Relaxed structures from a DFT study of interstitial O in amorphous InGaZnO4 (cooled at 3 K/ps)

They can include metastable forms and reference structures, such as a clean host or a free molecule. Learned potentials proposed many of the starting structures, and made any amorphous part.

A periodic cell (Ga24In24O97Zn24), relaxed in r2SCAN:
169
Lattice="12.7998 0 0 0 12.7998 0 0 0 12.7998" pbc="T T T"
In 1.572 2.447 0.133
O 7.051 11.375 0.075
O 1.692 11.782 0.222
O 4.122 6.39 0.301
O 6.422 8.671 0.482
In 3.51 12.695 0.512
O 9.633 10.409 0.648
O 11.595 12.265 0.724
In 9.856 6.455 0.821
O 4.613 3.458 0.871
O 1.885 4.62 0.891
O 11.354 7.75 0.997
Ga 3.461 8.014 0.962
O 11.787 4.871 1.115
O 1.645 7.983 1.082
O 12.567 1.992 1.157
O 9.064 4.569 1.247
O 4.564 10.869 1.204
O 5.303 0.587 1.399
Ga 3.704 4.962 1.386
Ga 0.362 11.553 1.45
O 12.651 9.815 1.501
Zn 9.523 12.24 1.67
O 2.486 1.398 1.786
O 6.437 6.099 1.833
Ga 6.268 11.77 1.769
In 10.759 3.166 1.858
Ga 5.426 2.289 2.055
Ga 0.499 5.115 2.142
O 9.952 1.268 2.171
Ga 7.576 4.78 2.319
In 10.539 9.233 2.328
O 7.128 2.955 2.365
O 8.831 7.88 2.434
Zn 6.791 8.367 2.415
O 4.296 8.184 2.6
O 7.698 12.667 2.633
Ga 0.745 8.565 2.663
In 0.784 1.489 3.07
O 0.512 6.644 3.139
O 6.392 10.381 3.099
O 3.492 5.154 3.186
O 0.358 12.128 3.216
O 10.014 11.066 3.267
O 0.574 3.736 3.396
In 4.158 10.137 3.364
In 8.512 1.727 3.62
O 4.742 2.485 3.733
Zn 3.656 0.915 3.798
O 1.966 9.432 3.807
O 3.21 11.909 3.791
O 11.978 8.794 3.852
O 10.106 3.301 3.992
O 7.814 5.047 4.122
In 4.662 6.638 4.101
Zn 2.499 3.777 4.192
In 8.041 11.313 4.228
Zn 8.47 7.135 4.303
O 10.363 6.345 4.411
Ga 11.994 7.054 4.449
O 6.461 7.734 4.368
In 11.206 12.402 4.361
Zn 6.213 3.736 4.468
O 12.187 1.372 4.622
O 2.191 1.862 4.678
Zn 11.958 3.196 4.872
O 9.245 0.213 5.023
In 1.469 11.311 4.985
O 7.224 2.285 5.218
In 9.515 4.732 5.448
O 8.366 9.595 5.375
O 5.356 5.125 5.475
Zn 1.884 8.318 5.452
O 4.499 9.946 5.549
O 3.366 7.16 5.735
O 5.514 12.607 5.702
O 0.374 7.083 5.884
In 6.347 9.085 5.996
O 12.228 11.503 5.973
O 6.714 11.777 5.987
O 2.141 4.197 6.122
O 11.958 4.533 6.211
Ga 5.931 1.583 6.33
O 8.467 6.476 6.354
Ga 0.808 5.405 6.479
Ga 4.189 11.468 6.545
O 2.634 12.404 6.527
Zn 4.067 4.267 6.623
O 1.467 9.831 6.588
Zn 6.643 5.912 6.717
Zn 8.739 0.6 6.815
In 2.261 1.704 6.791
O 4.34 2.356 6.768
Zn 12.294 9.705 6.989
Ga 9.034 9.946 7.069
O 5.71 7.57 7.437
O 10.503 8.978 7.435
O 9.502 4.053 7.506
Ga 3.884 7.263 7.475
Zn 9.723 7.198 7.624
Zn 12.082 12.662 7.581
O 7.111 1.271 7.69
O 8.813 11.628 7.705
O 0.446 1.338 7.784
O 7.388 9.497 7.894
Zn 11.552 4.753 8.145
O 3.852 5.496 8.139
O 10.168 1.017 8.173
O 4.903 11.126 8.237
O 6.433 4.799 8.339
Zn 6.855 11.454 8.345
O 0.713 5.566 8.356
Zn 1.905 9.841 8.542
Ga 9.915 2.698 8.739
Zn 8.248 4.943 8.802
O 3.139 8.281 8.804
O 0.127 9.018 8.836
O 10.941 6.394 8.901
O 11.512 11.416 8.943
O 2.344 2.768 9.02
Zn 2.241 4.739 9.084
O 8.437 6.883 9.316
In 6.703 8.126 9.322
O 4.631 0.812 9.4
Zn 12.773 7.154 9.409
O 11.452 3.347 9.517
In 6.668 1.876 9.575
Ga 5.078 5.127 9.586
In 9.617 12.213 9.592
In 0.377 2.199 9.685
Ga 4.05 11.882 9.713
O 2.305 11.335 9.768
O 8.479 3.126 9.872
Ga 11.518 9.756 9.851
O 7.436 12.511 9.959
Ga 3.637 2.124 10.161
O 5.079 3.336 10.198
O 5.485 6.78 10.471
Ga 9.893 6.893 10.551
O 3.229 5.324 10.651
In 3.331 7.458 10.72
O 9.73 10.286 10.679
O 11.312 8.077 10.833
O 6.518 9.583 10.809
O 1.168 7.154 11.158
Zn 1.023 11.84 11.16
O 0.209 0.906 11.31
O 0.713 3.704 11.368
O 10.214 0.045 11.502
O 12.409 10.406 11.475
O 4.81 11.756 11.454
O 10.181 5.347 11.571
Ga 6.563 12.597 11.598
O 6.691 1.638 11.716
O 3.095 1.546 11.808
Zn 11.725 4.219 11.839
In 8.764 3.731 11.925
O 6.954 4.698 11.939
Zn 1.653 5.381 11.857
Zn 5.659 3.268 12.112
O 8.619 7.411 12.064
O 3.772 8.918 12.139
In 8.205 9.505 12.145
Ga 10.775 11.156 12.153
Ga 5.303 10.001 12.338
O 10.515 2.702 12.439
Ga 11.504 1.073 12.489
In 0.011 8.455 12.473
In 6.37 6.63 12.569

A periodic cell (Ga24In24O97Zn24), relaxed in HSE06:
169
Lattice="12.7998 0 0 0 12.7998 0 0 0 12.7998" pbc="T T T"
In 1.56 2.438 0.137
O 7.046 11.378 0.068
O 1.688 11.794 0.238
O 4.128 6.386 0.322
O 6.428 8.672 0.465
In 3.504 12.695 0.529
O 9.628 10.411 0.643
O 11.587 12.275 0.727
In 9.815 6.495 0.819
O 4.633 3.467 0.873
O 1.895 4.611 0.899
O 11.34 7.751 0.982
Ga 3.461 8.009 0.966
O 11.798 4.846 1.137
O 1.647 8.009 1.077
O 12.561 1.992 1.155
O 9.079 4.591 1.241
O 4.563 10.873 1.193
O 5.282 0.584 1.427
Ga 3.708 4.955 1.394
O 12.642 9.815 1.497
Ga 0.35 11.552 1.453
Zn 9.518 12.251 1.679
O 2.466 1.392 1.791
O 6.491 6.125 1.804
Ga 6.265 11.769 1.76
In 10.739 3.166 1.856
O 9.892 1.305 2.132
Ga 5.414 2.291 2.064
Ga 0.51 5.096 2.149
Ga 7.588 4.782 2.307
In 10.542 9.241 2.317
O 7.106 2.972 2.391
O 8.847 7.884 2.431
Zn 6.793 8.351 2.404
O 4.289 8.188 2.606
O 7.689 12.663 2.637
Ga 0.742 8.567 2.658
In 0.768 1.48 3.066
O 0.5 6.641 3.113
O 6.388 10.383 3.085
O 3.508 5.161 3.189
O 0.362 12.118 3.22
O 10.013 11.069 3.267
O 0.592 3.726 3.399
In 4.175 10.134 3.363
In 8.508 1.725 3.627
O 4.703 2.493 3.725
Zn 3.628 0.908 3.787
O 11.968 8.779 3.829
O 1.957 9.424 3.808
O 3.22 11.886 3.802
O 10.092 3.309 3.988
O 7.822 5.051 4.108
In 4.642 6.649 4.121
Zn 2.511 3.755 4.192
In 8.025 11.324 4.223
Zn 8.465 7.103 4.289
Zn 6.205 3.738 4.444
O 10.366 6.339 4.441
Ga 11.994 7.046 4.43
O 6.451 7.721 4.368
In 11.204 12.381 4.374
O 12.135 1.374 4.558
O 2.161 1.834 4.688
Zn 11.952 3.198 4.853
O 9.244 0.208 5.019
In 1.481 11.296 4.982
O 7.202 2.28 5.197
In 9.507 4.726 5.446
O 8.334 9.624 5.375
O 5.351 5.122 5.468
Zn 1.866 8.312 5.454
O 4.545 9.961 5.541
O 3.382 7.194 5.748
O 5.535 12.629 5.734
O 0.38 7.054 5.852
In 6.353 9.058 5.996
O 12.243 11.525 5.973
O 6.725 11.835 5.981
O 2.152 4.206 6.109
O 11.969 4.509 6.217
Ga 5.932 1.604 6.344
O 8.463 6.452 6.361
Ga 0.806 5.388 6.473
Ga 4.217 11.473 6.536
O 2.651 12.383 6.518
Zn 4.064 4.266 6.626
O 1.454 9.83 6.585
Zn 6.631 5.907 6.717
Zn 8.71 0.572 6.819
In 2.273 1.667 6.787
O 4.325 2.351 6.768
Zn 12.28 9.733 7.005
Ga 9.021 9.948 7.059
O 5.711 7.57 7.449
O 10.489 8.975 7.378
O 9.506 4.041 7.494
Ga 3.89 7.264 7.488
Zn 9.729 7.197 7.615
Zn 12.078 12.679 7.59
O 7.126 1.356 7.696
O 8.797 11.612 7.726
O 0.488 1.321 7.808
O 7.39 9.469 7.89
Zn 11.559 4.751 8.146
O 3.858 5.499 8.141
O 10.159 1.002 8.17
O 4.901 11.136 8.239
O 0.722 5.572 8.345
O 6.432 4.814 8.351
Zn 6.855 11.393 8.393
Zn 1.902 9.84 8.539
Ga 9.914 2.687 8.725
Zn 8.252 4.933 8.783
O 3.139 8.278 8.811
O 0.119 9.027 8.84
O 10.945 6.394 8.899
O 11.499 11.4 8.928
O 2.344 2.776 9.063
Zn 2.247 4.741 9.078
O 8.448 6.877 9.319
In 6.721 8.104 9.328
O 4.627 0.817 9.421
Zn 12.775 7.159 9.405
O 11.462 3.32 9.477
In 6.67 1.874 9.589
Ga 5.077 5.132 9.591
In 9.622 12.207 9.592
In 0.385 2.208 9.694
Ga 4.045 11.887 9.71
O 2.305 11.337 9.77
O 8.491 3.124 9.875
Ga 11.53 9.766 9.871
O 7.439 12.507 9.956
Ga 3.642 2.129 10.188
O 5.08 3.344 10.211
O 5.491 6.78 10.477
Ga 9.907 6.897 10.544
O 3.232 5.352 10.644
In 3.325 7.468 10.718
O 9.736 10.294 10.688
O 11.317 8.085 10.828
O 6.536 9.573 10.798
O 1.17 7.158 11.171
Zn 1.031 11.843 11.173
O 0.207 0.915 11.307
O 0.713 3.707 11.387
O 4.813 11.736 11.44
O 10.229 0.044 11.489
O 12.408 10.409 11.49
O 10.204 5.368 11.579
Ga 6.551 12.582 11.582
O 6.665 1.616 11.705
O 3.09 1.543 11.83
In 8.8 3.771 11.901
Zn 11.745 4.237 11.922
Zn 1.674 5.377 11.861
O 6.982 4.702 11.954
Zn 5.691 3.272 12.118
O 8.622 7.426 12.052
O 3.788 8.898 12.14
In 8.207 9.511 12.139
Ga 10.772 11.163 12.159
Ga 5.306 9.996 12.332
O 10.514 2.709 12.434
Ga 11.502 1.08 12.482
In 0.005 8.448 12.477
In 6.365 6.633 12.56

A periodic cell (Ga24In24O97Zn24, charge -1, net moment 1 μB), relaxed in r2SCAN:
169
Lattice="12.7998 0 0 0 12.7998 0 0 0 12.7998" pbc="T T T"
In 1.535 2.436 0.099
O 7.067 11.393 0.077
O 1.69 11.785 0.235
O 4.133 6.4 0.294
O 6.414 8.676 0.481
O 9.636 10.412 0.642
In 3.489 12.719 0.595
O 11.584 12.26 0.726
O 4.618 3.477 0.865
O 1.881 4.633 0.88
In 9.817 6.465 0.874
O 11.345 7.739 0.993
Ga 3.46 8.017 0.959
O 1.642 7.974 1.075
O 12.54 1.985 1.168
O 11.79 4.853 1.158
O 4.572 10.88 1.183
O 9.05 4.564 1.271
Ga 3.696 4.974 1.373
O 5.285 0.599 1.471
O 12.649 9.808 1.495
Ga 0.352 11.551 1.453
O 2.464 1.468 1.727
Zn 9.499 12.233 1.675
O 6.476 6.129 1.826
Ga 6.267 11.771 1.774
In 10.748 3.146 1.878
Ga 5.349 2.313 2.102
O 9.913 1.263 2.178
Ga 0.524 5.082 2.168
In 10.552 9.245 2.318
O 7.081 2.946 2.372
Ga 7.561 4.774 2.353
Zn 6.778 8.329 2.421
O 8.838 7.912 2.452
O 4.293 8.195 2.594
Ga 0.74 8.549 2.658
O 7.696 12.639 2.653
In 0.863 1.47 3.09
O 0.5 6.631 3.136
O 6.388 10.361 3.087
O 3.492 5.189 3.17
O 0.33 12.124 3.213
O 10.014 11.066 3.269
O 0.647 3.711 3.414
In 4.139 10.151 3.356
In 8.462 1.72 3.623
O 3.116 11.918 3.642
O 4.654 2.589 3.768
O 11.976 8.787 3.847
O 1.951 9.414 3.798
O 10.103 3.306 3.996
Zn 3.841 0.812 4.134
In 4.649 6.66 4.116
Zn 2.634 3.692 4.183
O 7.764 5.01 4.154
In 8.044 11.255 4.241
In 11.198 12.429 4.348
O 10.342 6.387 4.423
Zn 8.562 7.404 4.436
O 6.444 7.758 4.401
Zn 6.194 3.748 4.516
Ga 11.996 7.048 4.452
O 12.201 1.387 4.594
O 2.24 1.79 4.72
Zn 11.975 3.208 4.852
O 9.223 0.207 5.007
In 1.472 11.307 4.975
O 7.208 2.288 5.251
O 8.482 9.428 5.31
In 9.472 4.758 5.414
Zn 1.88 8.323 5.447
O 5.185 0.047 5.461
O 5.332 5.158 5.497
O 4.409 9.963 5.522
O 3.346 7.158 5.75
O 0.376 7.079 5.881
In 6.311 9.163 5.989
O 6.807 11.389 6.024
O 12.209 11.506 5.959
O 2.166 4.188 6.098
O 11.977 4.543 6.19
Ga 5.884 1.529 6.308
O 8.478 6.5 6.376
Ga 0.839 5.395 6.45
Ga 4.264 11.555 6.473
O 2.602 12.364 6.542
O 1.427 9.821 6.579
Zn 4.068 4.286 6.657
Zn 6.637 5.972 6.691
Zn 8.753 0.588 6.799
In 2.283 1.68 6.833
O 4.348 2.399 6.863
Zn 12.29 9.688 6.977
Ga 9.057 9.898 7.026
O 5.696 7.619 7.433
O 9.498 4.063 7.481
Ga 3.879 7.287 7.482
O 10.532 8.957 7.458
Zn 12.109 12.64 7.57
O 7.051 1.103 7.665
Zn 9.739 7.184 7.659
O 8.907 11.595 7.654
O 0.446 1.331 7.799
O 7.438 9.479 7.885
Zn 11.566 4.754 8.115
O 10.141 1.025 8.167
O 3.848 5.527 8.161
O 4.924 11.163 8.187
Zn 6.891 11.514 8.219
O 6.433 4.84 8.318
O 0.728 5.566 8.333
Zn 1.905 9.867 8.518
Ga 9.907 2.711 8.72
Zn 8.246 4.952 8.777
O 3.135 8.304 8.811
O 0.14 9.017 8.848
O 10.956 6.372 8.928
O 2.331 2.771 9.045
O 11.545 11.43 8.963
Zn 2.242 4.742 9.091
O 8.447 6.879 9.339
In 6.716 8.138 9.31
O 4.631 0.815 9.395
Zn 12.784 7.149 9.398
In 6.662 1.847 9.539
O 11.444 3.351 9.487
Ga 5.09 5.132 9.585
In 9.627 12.2 9.575
In 0.359 2.205 9.691
Ga 4.07 11.872 9.682
O 8.457 3.122 9.847
O 2.316 11.344 9.761
Ga 11.53 9.756 9.851
O 7.462 12.488 9.93
Ga 3.642 2.125 10.166
O 5.09 3.337 10.184
O 5.491 6.787 10.465
Ga 9.899 6.888 10.577
O 3.227 5.323 10.664
In 3.332 7.457 10.716
O 9.74 10.286 10.677
O 11.311 8.08 10.839
O 6.527 9.57 10.815
O 1.165 7.154 11.151
Zn 1.044 11.841 11.166
O 0.219 0.921 11.331
O 0.684 3.721 11.367
O 4.832 11.732 11.418
O 10.228 0.05 11.485
O 12.419 10.408 11.479
O 10.177 5.348 11.602
Ga 6.572 12.568 11.56
O 6.681 1.612 11.684
O 3.103 1.544 11.808
In 8.758 3.735 11.917
Zn 11.723 4.241 11.919
O 6.947 4.69 11.933
Zn 1.646 5.387 11.858
Zn 5.666 3.237 12.111
O 8.616 7.412 12.085
O 3.761 8.921 12.134
Ga 10.777 11.161 12.145
In 8.2 9.508 12.154
Ga 5.294 10.003 12.328
O 10.498 2.704 12.442
Ga 11.496 1.076 12.502
In 0.004 8.448 12.47
In 6.376 6.633 12.561

A periodic cell (Ga24In24O97Zn24, charge -1, net moment 1 μB), relaxed in HSE06:
169
Lattice="12.7998 0 0 0 12.7998 0 0 0 12.7998" pbc="T T T"
In 1.518 2.426 0.102
O 7.062 11.397 0.071
O 4.137 6.401 0.307
O 1.681 11.8 0.261
O 6.418 8.679 0.461
O 9.63 10.407 0.637
In 3.47 12.726 0.648
O 11.569 12.268 0.733
O 4.633 3.487 0.871
O 1.889 4.629 0.885
In 9.782 6.497 0.86
O 11.33 7.736 0.976
Ga 3.461 8.018 0.959
O 1.645 8.004 1.07
O 12.527 1.982 1.165
O 11.8 4.827 1.179
O 4.572 10.895 1.17
O 9.061 4.583 1.26
Ga 3.698 4.974 1.377
O 5.269 0.606 1.5
O 12.635 9.805 1.493
Ga 0.332 11.547 1.462
O 2.436 1.474 1.734
Zn 9.5 12.246 1.679
O 6.519 6.153 1.792
Ga 6.263 11.776 1.763
In 10.73 3.146 1.874
O 9.835 1.308 2.125
Ga 5.324 2.323 2.122
Ga 0.534 5.064 2.174
Ga 7.575 4.789 2.338
In 10.549 9.243 2.309
O 7.044 2.984 2.434
O 8.85 7.904 2.444
Zn 6.776 8.326 2.406
O 4.285 8.204 2.596
Ga 0.736 8.551 2.654
O 7.689 12.633 2.658
In 0.851 1.459 3.095
O 0.488 6.628 3.11
O 6.385 10.364 3.07
O 3.509 5.202 3.167
O 0.333 12.111 3.223
O 10.02 11.067 3.263
O 0.665 3.7 3.417
In 4.155 10.15 3.358
In 8.457 1.713 3.631
O 3.125 11.895 3.644
O 4.61 2.597 3.774
O 11.964 8.771 3.825
O 1.941 9.405 3.802
O 10.087 3.309 3.993
O 7.792 5.067 4.132
In 4.629 6.671 4.131
Zn 3.833 0.798 4.173
Zn 2.649 3.666 4.181
In 8.042 11.251 4.219
Ga 11.996 7.04 4.434
Zn 8.517 7.297 4.399
O 6.429 7.751 4.393
In 11.2 12.4 4.367
O 12.143 1.387 4.524
Zn 6.203 3.76 4.484
O 10.351 6.372 4.462
O 2.208 1.757 4.739
Zn 11.972 3.208 4.833
O 9.221 0.195 5.004
In 1.486 11.29 4.971
O 7.196 2.298 5.234
O 8.445 9.456 5.31
In 9.473 4.743 5.419
Zn 1.863 8.313 5.45
O 5.199 0.062 5.483
O 5.337 5.155 5.484
O 4.455 9.974 5.514
O 3.364 7.19 5.762
O 0.382 7.048 5.851
In 6.323 9.143 5.983
O 6.825 11.409 6.016
O 12.225 11.524 5.965
O 2.182 4.203 6.079
O 11.993 4.511 6.2
Ga 5.886 1.545 6.316
Ga 0.839 5.377 6.443
O 8.471 6.466 6.388
Ga 4.291 11.559 6.466
O 2.618 12.34 6.53
O 1.417 9.818 6.576
Zn 4.071 4.285 6.651
Zn 6.622 5.963 6.701
Zn 8.733 0.561 6.807
In 2.302 1.641 6.837
O 4.334 2.394 6.864
Zn 12.28 9.71 6.992
Ga 9.044 9.901 7.016
O 5.702 7.619 7.442
O 10.518 8.955 7.407
O 9.505 4.046 7.473
Ga 3.889 7.287 7.493
Zn 9.747 7.184 7.643
Zn 12.112 12.652 7.585
O 7.063 1.175 7.672
O 8.885 11.582 7.677
O 0.491 1.312 7.826
O 7.43 9.462 7.877
Zn 11.579 4.749 8.12
O 10.139 1.011 8.166
O 3.859 5.527 8.159
O 4.925 11.177 8.188
O 6.433 4.845 8.335
O 0.738 5.57 8.323
Zn 6.89 11.455 8.282
Zn 1.905 9.864 8.517
Ga 9.909 2.697 8.712
Zn 8.254 4.943 8.757
O 3.137 8.299 8.818
O 10.96 6.373 8.92
O 0.133 9.024 8.851
O 11.534 11.415 8.953
O 2.334 2.777 9.088
Zn 2.252 4.742 9.08
O 8.46 6.875 9.335
In 6.735 8.118 9.311
O 4.626 0.821 9.418
Zn 12.787 7.153 9.394
In 6.661 1.851 9.55
O 11.458 3.323 9.455
Ga 5.088 5.134 9.591
In 9.635 12.194 9.575
In 0.371 2.209 9.702
Ga 4.066 11.878 9.679
O 8.471 3.119 9.848
O 2.317 11.345 9.764
Ga 11.544 9.765 9.872
O 7.472 12.488 9.93
Ga 3.646 2.127 10.2
O 5.088 3.344 10.202
O 5.498 6.786 10.468
Ga 9.912 6.892 10.565
O 3.229 5.351 10.653
In 3.328 7.468 10.715
O 9.748 10.291 10.685
O 11.317 8.085 10.833
O 6.552 9.555 10.801
O 1.167 7.159 11.163
Zn 1.058 11.843 11.185
O 0.216 0.928 11.331
O 0.684 3.723 11.384
O 4.851 11.704 11.39
O 10.243 0.046 11.476
O 12.419 10.409 11.497
Ga 6.565 12.557 11.546
O 10.195 5.365 11.601
O 6.662 1.595 11.671
O 3.094 1.537 11.834
In 8.788 3.768 11.892
O 6.972 4.692 11.948
Zn 1.665 5.383 11.859
Zn 11.735 4.249 11.977
Zn 5.694 3.24 12.122
O 8.618 7.423 12.068
O 3.779 8.908 12.133
In 8.203 9.511 12.146
Ga 10.774 11.164 12.151
Ga 5.301 10.005 12.318
O 10.495 2.71 12.429
Ga 11.492 1.081 12.497
In 6.372 6.638 12.546
In 12.798 8.44 12.475

A periodic cell (Ga24In24O97Zn24, charge -2), relaxed in r2SCAN:
169
Lattice="12.7998 0 0 0 12.7998 0 0 0 12.7998" pbc="T T T"
In 1.509 2.41 0.094
O 7.089 11.426 0.077
O 4.076 6.415 0.271
O 1.616 11.848 0.342
O 6.381 8.67 0.471
O 9.607 10.402 0.677
O 11.506 12.282 0.775
O 4.587 3.508 0.859
O 1.826 4.648 0.886
In 9.801 6.46 0.883
O 11.318 7.745 1.023
Ga 3.425 8.033 0.951
O 1.609 8.037 1.103
O 12.496 1.994 1.175
O 11.742 4.865 1.175
O 4.596 10.842 1.161
In 3.331 12.59 1.186
O 9.006 4.56 1.255
Ga 3.645 4.992 1.364
O 5.24 0.606 1.538
O 12.579 9.824 1.544
Ga 0.248 11.568 1.52
Zn 9.443 12.233 1.733
O 2.399 1.589 1.824
O 6.426 6.137 1.801
Ga 6.276 11.781 1.761
In 10.694 3.154 1.882
Ga 5.273 2.341 2.117
O 9.812 1.3 2.151
Ga 0.483 5.103 2.181
Ga 7.516 4.787 2.325
O 7.01 2.969 2.395
O 8.809 7.886 2.435
Zn 6.761 8.324 2.411
In 10.494 9.251 2.361
O 4.247 8.195 2.585
Ga 0.695 8.58 2.692
O 7.654 12.639 2.714
In 0.76 1.522 3.135
O 3.412 5.261 3.148
O 0.457 6.657 3.149
O 6.387 10.35 3.06
In 4.166 10.142 3.35
O 9.955 11.077 3.316
O 0.31 12.149 3.279
O 0.583 3.74 3.437
O 3.15 11.986 3.352
In 8.406 1.73 3.642
O 4.542 2.726 3.751
O 1.919 9.473 3.815
O 11.933 8.804 3.882
O 10.049 3.328 3.993
O 7.727 5.093 4.112
In 4.595 6.685 4.118
Zn 3.753 0.879 4.182
Zn 2.608 3.711 4.175
O 10.313 6.379 4.446
Zn 8.534 7.397 4.432
O 6.407 7.753 4.385
In 7.917 11.266 4.353
In 11.141 12.402 4.419
Zn 6.134 3.823 4.457
Ga 11.955 7.063 4.479
O 12.068 1.414 4.594
O 2.144 1.801 4.773
Zn 11.911 3.245 4.875
O 9.144 0.21 5.043
In 1.499 11.323 5.005
O 7.214 2.447 5.248
O 5.184 0.258 5.294
O 8.512 9.373 5.266
In 9.386 4.75 5.409
O 4.367 9.958 5.446
O 5.29 5.199 5.498
Zn 1.87 8.366 5.463
O 3.319 7.193 5.768
O 0.348 7.132 5.895
O 2.159 4.286 6.042
In 6.309 9.112 6.003
O 12.203 11.507 5.99
O 6.67 11.19 6.116
O 11.975 4.576 6.201
Ga 5.885 1.63 6.261
Ga 4.601 11.601 6.328
Ga 0.826 5.444 6.443
O 8.441 6.474 6.401
O 2.787 12.328 6.388
Zn 4.019 4.316 6.645
O 1.404 9.842 6.612
Zn 6.597 5.973 6.701
Zn 8.719 0.544 6.853
In 2.347 1.578 6.877
O 4.338 2.448 6.892
Zn 12.287 9.644 6.985
Ga 9.069 9.856 6.978
O 10.547 8.908 7.403
O 9.493 4.039 7.472
Ga 3.847 7.305 7.501
O 5.665 7.627 7.453
O 7.042 1.176 7.619
Zn 12.073 12.609 7.612
Zn 9.716 7.167 7.672
O 8.935 11.543 7.654
O 0.512 1.214 7.848
O 7.544 9.347 7.932
Zn 11.557 4.757 8.116
O 10.148 0.991 8.176
O 3.829 5.543 8.168
O 4.927 11.154 8.157
Zn 6.913 11.347 8.216
O 6.413 4.848 8.316
O 0.719 5.597 8.329
Zn 1.901 9.89 8.539
Ga 9.899 2.684 8.708
Zn 8.231 4.904 8.767
O 3.102 8.306 8.837
O 10.955 6.372 8.944
O 0.138 9.022 8.888
O 2.306 2.785 9.002
O 11.529 11.415 9.014
Zn 2.219 4.743 9.074
In 6.734 8.074 9.331
O 4.577 0.824 9.368
O 11.452 3.318 9.445
O 8.444 6.803 9.363
Zn 12.777 7.153 9.414
In 6.618 1.816 9.511
Ga 5.068 5.117 9.58
Ga 4.071 11.86 9.637
In 9.603 12.164 9.588
In 0.363 2.178 9.698
O 8.447 3.093 9.835
O 2.299 11.365 9.777
Ga 11.544 9.761 9.904
O 7.45 12.467 9.884
Ga 3.602 2.141 10.158
O 5.076 3.33 10.161
O 5.464 6.764 10.473
Ga 9.895 6.871 10.586
O 3.192 5.304 10.66
In 3.302 7.434 10.73
O 9.733 10.272 10.721
O 6.551 9.517 10.813
O 11.298 8.076 10.866
O 1.14 7.146 11.182
Zn 1.088 11.861 11.232
O 4.893 11.641 11.309
O 0.192 0.915 11.359
O 0.639 3.713 11.364
O 10.206 0.042 11.493
O 12.414 10.421 11.538
Ga 6.545 12.539 11.521
O 10.158 5.332 11.605
O 6.647 1.587 11.653
O 3.063 1.643 11.793
In 8.721 3.726 11.9
Zn 11.699 4.236 11.939
O 6.903 4.66 11.939
Zn 1.611 5.362 11.85
Zn 5.607 3.192 12.099
O 8.6 7.395 12.092
O 3.724 8.925 12.121
In 8.184 9.494 12.181
Ga 10.745 11.162 12.181
Ga 5.267 9.995 12.279
O 10.465 2.705 12.434
Ga 11.455 1.079 12.511
In 6.347 6.623 12.547
In 12.774 8.448 12.502
